Relaxed structures: amorphous Hf54Ge21Nb16Si9 oxide

A learned potential made each cell by melting and quenching, and DFT then relaxed it at 0 K.

A cell of the glass, with its volume free (Ge7Hf17Nb6O69Si3), relaxed in r2SCAN+rVV10:
102
Lattice="11.0915 0 0 0 11.0915 0 0 0 11.0915" pbc="T T T"
O 8 3.657 0.122
O 5.207 4.919 0.21
Hf 0.621 5.458 0.298
Si 8.901 7.11 0.345
Hf 5.017 9.17 0.429
O 3.261 10.404 0.407
O 9.908 5.924 0.749
O 1.123 1.818 0.771
Ge 8.657 2.247 0.77
Hf 3.847 6.474 0.817
O 1.666 7.078 0.983
O 7.5 1.106 1.335
O 5.708 7.322 1.384
Hf 1.726 9.149 1.377
Hf 3.035 1.177 1.647
O 3.481 3.223 1.647
O 9.474 10.406 1.575
O 8.417 7.871 1.688
O 6.378 9.906 1.712
O 0.938 4.247 1.899
O 3.627 8.457 1.873
O 9.744 2.501 2.176
Ge 0.359 2.604 2.177
O 1.563 10.986 2.281
Nb 7.909 10.661 2.546
O 3.455 5.874 2.884
Nb 6.914 7.491 2.857
O 4.161 0.425 3.109
O 1.649 2.213 3.309
Nb 2.499 4.24 3.412
O 1.56 8.814 3.447
O 7.133 5.897 3.474
Hf 3.326 7.761 3.811
O 5.566 3.236 3.962
O 7.531 9.195 3.963
O 8.08 0.717 4.052
O 5.309 7.92 4.106
O 1.096 5.139 4.208
Hf 1.538 10.773 4.326
Si 4.274 0.104 4.692
O 10.956 0.39 4.812
O 3.094 3.617 4.986
O 3.606 9.656 4.977
O 5.782 11.015 5.225
O 10.242 7.405 5.312
O 3.107 0.983 5.403
Nb 5.974 3.974 5.457
O 7.892 4.238 5.53
O 2.463 7.099 5.451
Hf 6.144 8.921 5.655
O 5.116 5.695 5.766
Hf 0.563 6.121 5.877
Hf 7.769 0.504 5.971
O 7.525 7.705 6.229
O 1.332 9.991 6.281
O 9.174 10.054 6.256
Ge 9.183 8.235 6.429
O 6.748 2.231 6.589
O 10.314 4.731 6.656
O 9.298 1.627 6.803
Hf 2.695 2.704 6.811
Hf 10.922 0.198 6.854
Nb 8.936 3.589 6.919
Hf 2.654 8.572 6.914
O 0.977 1.816 7.002
O 4.717 3.391 6.962
O 1.734 4.651 7.01
O 4.757 8.144 6.964
Ge 4.922 6.389 7.371
O 1.032 7.518 7.362
O 6.751 10.204 7.367
O 3.999 1.202 8.03
O 9.677 7.81 8.029
Ge 5.567 2.174 8.058
O 3.34 6.462 8.167
O 6.094 5.831 8.445
O 8.16 4.02 8.492
Ge 2.14 5.235 8.631
O 2.36 9.415 8.729
O 10.553 10.269 8.684
O 6.742 1.137 8.921
O 2.872 3.602 8.977
Hf 0.218 8.312 9.038
Si 6.656 10.611 8.963
O 1.412 0.98 9.425
Hf 3.162 0.006 9.494
O 5.488 3.265 9.503
O 0.913 6.237 9.481
O 5.204 10.217 9.669
O 7.828 10.08 9.931
Hf 6.937 4.844 9.979
O 0.198 3.77 10.134
Ge 0.389 2.08 10.257
O 4.155 7.734 10.476
O 9.769 8.172 10.546
O 9.818 1.367 10.632
O 7.672 6.542 10.592
Hf 9.705 10.268 10.616
Nb 3.965 3.543 10.75
O 3.794 1.613 10.832
O 2.718 5.033 10.913
O 0.593 9.576 10.891

A cell of the glass, with its volume free (Ge6Hf18Nb6O69Si3), relaxed in r2SCAN+rVV10:
102
Lattice="10.9641 0 0 0 10.9641 0 0 0 10.9641" pbc="T T T"
O 2.294 9.88 0.214
Si 1.984 0.513 0.421
O 0.47 1.062 0.351
O 2.312 4.725 0.422
O 5.267 3.16 0.458
O 10.066 5.309 0.682
O 1.46 7.415 0.728
Ge 2.977 8.242 0.954
Hf 7.978 5.671 1.063
Hf 9.733 1.924 1.23
Nb 6.495 2.052 1.336
O 7.162 7.49 1.258
O 2.765 0.991 1.72
O 8.1 3.057 1.732
O 3.942 6.683 1.741
O 9.9 8.397 1.684
Nb 8.325 9.417 1.663
Hf 10.912 6.703 1.87
O 8.952 0.234 1.969
Ge 2.947 5.225 1.967
O 5.56 0.791 2.322
O 3.874 9.064 2.269
O 6.362 5.345 2.382
O 10.825 2.669 2.636
Hf 5.768 7.677 2.652
O 6.704 9.454 2.655
O 9.071 6.085 2.751
O 1.113 9.9 2.806
O 1.548 5.808 2.941
O 3.576 3.976 2.961
Hf 2.922 10.641 3.217
O 6.224 2.84 3.525
Ge 6.585 4.515 3.904
O 0.075 7.419 4.087
O 6.825 7.198 4.208
O 9.029 9.015 4.219
Hf 5.739 0.987 4.337
Ge 0.17 2.51 4.31
O 3.4 1.376 4.381
Hf 0.147 9.422 4.403
O 4.627 10.191 4.489
Hf 8.785 6.824 4.615
O 0.788 0.9 4.716
O 1.377 3.737 4.699
Hf 3.514 3.372 4.873
O 5.159 4.861 4.939
O 7.397 0.352 5.047
O 7.923 4.884 4.954
Hf 1.119 5.837 5.029
O 4.157 7.468 5.102
O 2.166 9.82 5.226
O 9.752 2.709 5.334
O 10.224 5.423 5.556
O 2.998 5.252 5.82
Si 4.446 6.04 5.846
O 5.199 2.265 5.929
Hf 8.052 9.682 5.936
Nb 4.235 9.189 6.088
Nb 2.139 0.801 6.242
O 10.173 10.062 6.224
O 8.315 7.662 6.415
O 1.235 7.149 6.546
O 5.982 9.278 6.482
O 2.603 2.497 6.572
Nb 9.155 4.031 6.584
O 7.553 3.253 7.052
O 5.199 6.192 7.234
O 3.569 10.821 7.198
Ge 6.14 2.303 7.408
O 0.773 0.765 7.549
O 3.534 8.357 7.844
O 6.771 0.788 7.885
O 8.832 5.547 7.877
O 10.272 3.391 7.996
O 8.418 9.683 8.027
Nb 10.477 10.058 8.135
Hf 1.389 7.417 8.412
Hf 8.349 7.522 8.473
O 5.279 3.235 8.622
O 10.33 8.099 8.591
O 1.333 9.46 8.617
O 2.905 6.025 9.039
Hf 4.864 7.065 9.016
O 6.494 8.242 9.006
O 1.804 3.463 9.225
O 9.956 0.399 9.275
Hf 0.499 1.977 9.283
Hf 3.304 10.056 9.264
O 0.541 5.725 9.41
Hf 6.961 10.508 9.456
Hf 9.632 4.771 9.652
O 2.384 0.915 9.817
Si 1.966 4.929 9.814
O 5.065 10.59 9.806
Ge 5.953 4.019 10.026
O 5.486 5.664 10.246
O 8.533 6.51 10.187
O 7.677 4.129 10.346
O 3.82 8.238 10.348
O 10.091 2.943 10.457
O 8.129 9.573 10.811
O 7.201 1.125 10.858

A cell of the glass, with its volume free (Ge7Hf17Nb6O69Si3), relaxed in r2SCAN+rVV10:
102
Lattice="11.3645 0 0 0 11.3645 0 0 0 11.3645" pbc="T T T"
O 8.024 5.348 0.084
O 5.589 7.902 0.068
O 3.381 9.199 0.079
O 4.583 1.072 0.235
O 0.283 9.555 0.266
O 2.881 3.586 0.53
O 9.691 7.734 0.466
O 1.446 7.111 0.571
Si 5.741 0.023 0.659
O 11.176 3.559 0.999
Hf 1.284 4.955 1.023
Si 4.573 8.729 1.059
O 2.082 0.344 1.266
O 9.702 0.897 1.356
O 6.745 0.907 1.597
O 5.25 10.13 1.555
Hf 8.859 5.952 1.736
Hf 0.246 8.106 1.858
O 10.903 6.002 2.023
Ge 8.269 0.335 2.168
O 8.81 4.045 2.322
O 4.086 7.817 2.26
Nb 10.244 2.777 2.373
O 8.101 10.006 2.444
O 1.553 9.397 2.602
O 7.643 7.233 2.751
O 0.436 1.651 3.039
O 1.644 4.449 2.984
Hf 1.668 11.336 3.182
O 1.343 7.142 3.444
O 10.09 8.455 3.357
O 8.633 1.344 3.633
Hf 3.007 8.346 3.84
Nb 8.338 8.616 3.755
O 10.775 3.674 3.935
O 3.368 10.346 4.038
O 2.841 1.388 4.133
Hf 0.156 5.691 4.085
Hf 1.462 2.899 4.434
O 9.531 6.046 4.498
O 0.278 10.756 4.577
O 4.706 8.12 4.958
O 7.951 10.324 5.048
O 6.09 0.939 5.126
Hf 4.174 0.303 5.267
Nb 7.923 0.913 5.321
O 1.068 4.591 5.532
O 3.162 3.4 5.698
O 8.023 8.02 5.711
O 2.317 8.195 5.846
O 0.45 1.894 5.975
Ge 11.354 0.225 6.071
O 0.124 6.702 6.111
O 8.281 2.463 6.257
Hf 9.368 6.598 6.329
O 9.59 0.053 6.536
O 4.189 10.27 6.724
O 3.182 1.147 6.84
Hf 4.134 8.183 6.782
O 10.261 8.618 6.82
Hf 8.575 9.626 6.948
O 7.866 5.352 6.987
Ge 0.773 5.23 7.116
O 4.7 6.311 7.233
Hf 0.878 8.438 7.22
O 0.951 10.586 7.219
O 5.333 3.254 7.314
Nb 3.489 2.998 7.424
O 10.417 4.979 7.569
Hf 8.98 3.553 7.748
Hf 6.048 5.068 7.894
O 7.156 10.621 7.944
O 1.856 4.079 7.997
O 1.695 6.501 8.055
Hf 2.905 11.067 8.279
O 2.644 8.896 8.357
O 9.762 2.126 8.765
O 8.684 8.374 8.848
O 5.454 8.546 8.867
O 7.494 3.859 9.048
O 4.023 4.307 9.186
Ge 2.601 5.393 9.246
Ge 6.039 10.244 9.211
O 4.609 11.157 9.202
O 3.126 1.885 9.263
O 0.1 8.305 9.278
O 6.123 6.082 9.603
O 3.552 6.903 9.95
O 1.821 10.557 9.925
Si 5.197 7.309 9.982
Nb 9.855 8.75 10.223
O 9.472 10.577 10.222
O 1.362 5.086 10.392
Hf 1.984 8.436 10.359
Hf 9.655 1.192 10.481
O 0.199 1.201 10.772
Nb 4.006 2.704 10.789
Ge 7.382 3.86 10.827
O 6.656 10.753 10.794
O 5.695 3.518 11.123
O 8.362 2.504 11.24
Ge 1.078 11.202 11.361

A cell of the glass, with its volume free (Ge7Hf18Nb6O69Si2), relaxed in r2SCAN+rVV10:
102
Lattice="11.0442 0 0 0 11.0442 0 0 0 11.0442" pbc="T T T"
O 2.477 3.626 0.417
Hf 3.238 7.749 0.41
O 2.627 9.966 0.392
O 8.358 10.612 0.412
O 8.061 2.316 0.558
O 4.286 1 0.705
O 5.545 3.63 0.687
O 5.736 9.98 0.827
Nb 6.038 1.997 0.941
O 7.275 5.586 0.887
O 4.397 6.283 0.942
O 1.569 6.641 0.976
Hf 10.705 7.327 0.999
Hf 8.722 4.113 1.202
O 10.398 5.324 1.324
Hf 7.631 9.113 1.448
Nb 1.328 4.613 1.544
Ge 4.034 10.478 1.525
O 0.258 0.033 1.598
Ge 5.844 6.064 1.849
O 9.147 7.905 2.206
O 3.884 8.749 2.173
O 6.306 7.715 2.305
O 0.396 3.219 2.385
O 6.195 1.853 2.817
O 8.224 4.059 3.021
O 2.359 4.673 3.009
O 0.425 7.571 3.05
O 5.592 5.206 3.336
O 7.151 9.926 3.312
Ge 0.218 10.705 3.25
O 4.388 10.936 3.288
O 1.722 9.647 3.546
Hf 5.298 8.934 3.746
O 9.864 9.914 3.895
O 0.931 1 4.124
Si 1.666 7.995 4.055
O 3.241 2.007 4.156
Hf 1.489 3.094 4.17
O 2.89 7 4.214
Hf 9.687 7.628 4.278
Hf 5.254 1.768 4.57
O 8.002 6.528 4.598
Hf 2.767 0.084 4.694
Hf 7.253 4.596 4.681
O 5.382 7.363 4.878
Hf 4.341 5.604 5.033
O 5.384 3.598 5.094
O 10.525 6.078 5.134
Hf 8.146 10.419 5.078
O 3.778 9.382 5.188
O 0.003 3.433 5.414
O 2.662 4.375 5.405
O 0.852 8.287 5.469
O 6.888 1.072 5.678
O 6.362 9.511 5.721
O 8.755 8.634 5.81
O 8.297 3.436 5.875
O 9.371 0.657 6.02
O 4.123 0.658 6.204
O 6.257 5.579 6.225
Ge 10.719 4.861 6.322
Hf 7.017 7.426 6.281
O 1.622 10.744 6.384
Ge 8.274 1.882 6.618
Hf 4.717 9.755 6.94
O 1.996 2.528 7.007
O 3.728 5.686 7.12
Ge 2.471 4.274 7.198
Nb 1.244 9.004 7.242
O 0.997 5.233 7.477
O 5.373 7.872 7.477
O 2.98 8.498 7.621
O 9.576 4.839 7.678
Hf 2.37 0.862 7.91
O 10.837 8.154 7.935
O 8.019 7.243 8.218
O 8.233 1.919 8.363
O 6.326 9.972 8.466
Nb 4.201 6.831 8.614
O 1.155 10.386 8.746
O 3.97 10.923 8.671
O 2.974 3.926 8.908
O 8.959 10.402 8.882
Hf 9.357 8.53 9.227
Ge 10.29 5.026 9.27
O 5.58 5.848 9.415
O 2.702 6.839 9.681
O 1.875 1.632 9.789
Hf 7.44 6.17 9.875
Nb 5.358 10.395 9.898
Nb 8.586 0.868 10.005
Si 1.959 3.262 9.974
O 0.447 3.968 10.011
O 10.257 6.641 10.026
O 4.603 8.492 10.021
O 8.726 4.59 10.091
O 6.431 0.951 10.206
O 10.365 1.181 10.361
O 7.924 7.962 10.726
Hf 0.773 10.84 10.747
O 10.79 9.017 10.807
